Relaxed structures: Ag9In4 with Au on 7 of 36 Ag sites and Ga on 8 of 16 In sites

The cell and atoms relaxed within their starting symmetry. The learned potential PET-MAD chose the sites of any additives.

The crystal (Ag29Au7Ga8In8), relaxed in r2SCAN:
52
Lattice="9.7873 0.0206 0.0064 0.021 9.8017 0.0148 0.0067 0.0148 9.8104" pbc="T T T"
Ag 6.297 0.014 0.02
Ag 0.057 6.295 0.009
Ag 3.483 0.186 0.1
In 2.981 3.109 0.338
Ga 6.908 6.806 0.368
Ag 0.981 1.055 1.045
Ag 8.748 8.758 1.059
Ag 4.97 4.842 1.423
Au 4.717 7.724 1.368
Ag 7.996 1.753 1.711
Au 7.876 4.788 1.711
Ag 1.759 8.086 1.705
Ag 5.087 1.956 1.879
Au 1.907 5.153 1.934
In 3.093 0.308 3.031
In 0.291 3.108 2.997
In 6.586 9.382 2.976
In 9.49 6.747 3.081
Ga 3.509 6.572 3.401
Ga 6.443 3.616 3.546
Ag 9.784 9.801 3.516
Ag 6.19 6.407 3.587
Ag 3.727 3.829 3.824
Ag 5.028 1.484 4.727
Au 8.01 1.889 4.706
Au 1.971 8.121 4.787
Ag 1.356 4.848 4.96
Ag 8.304 5.055 5.048
Ag 1.871 1.859 5.066
Ag 7.978 8.056 5.136
Ag 5.026 8.528 5.303
Ag 3.666 6.122 6.065
Ag 0.053 0.024 6.317
Ag 6.278 3.519 6.414
Ga 6.313 6.356 6.397
Ga 3.576 3.326 6.52
Ga 7.043 0.384 6.629
In 9.469 3.122 6.816
In 0.378 6.789 6.791
Ga 2.878 9.308 6.898
Au 4.794 1.186 7.558
Ag 1.808 1.699 8.018
Au 1.93 4.733 7.966
Ag 7.97 8.097 8.083
Ag 7.874 5.145 8.178
Ag 4.902 7.962 8.177
Ag 4.884 5.094 8.431
Ag 8.737 1.057 8.755
Ag 1.079 8.781 8.821
In 6.494 2.9 9.338
Ga 2.84 6.678 9.483
Ag 9.773 3.529 9.781
